Relaxed structures from a DFT study of anatase TiO2; (001) film at -1% biaxial strain

They can include metastable forms, forms that only their symmetry keeps from distorting, and reference structures, such as a clean host or a free molecule. Many lattices were held, and may come from another functional. Learned potentials proposed many of the starting structures, and made any amorphous part.

A crystal, started in the anatase structure (TiO2), relaxed in PBEsol while clamped as a (001) film:
{"group": "I4_1/amd", "origin": 2, "cell": {"a": 3.732, "c": 9.706}, "sites": [["O", "8e", 0, 0.25, 0.1695], ["Ti", "4b", 0, 0.25, 0.375]]}

A crystal, started in the anatase structure (TiO2), relaxed in r2SCAN+rVV10 while clamped as a (001) film:
{"group": "I4_1/amd", "origin": 2, "cell": {"a": 3.737, "c": 9.675}, "sites": [["O", "8e", 0, 0.25, 0.1689], ["Ti", "4b", 0, 0.25, 0.375]]}

A crystal, started in the anatase structure (TiO2), relaxed in LDA while clamped as a (001) film:
{"group": "I4_1/amd", "origin": 2, "cell": {"a": 3.705, "c": 9.616}, "sites": [["O", "8e", 0, 0.25, 0.1692], ["Ti", "4b", 0, 0.25, 0.375]]}
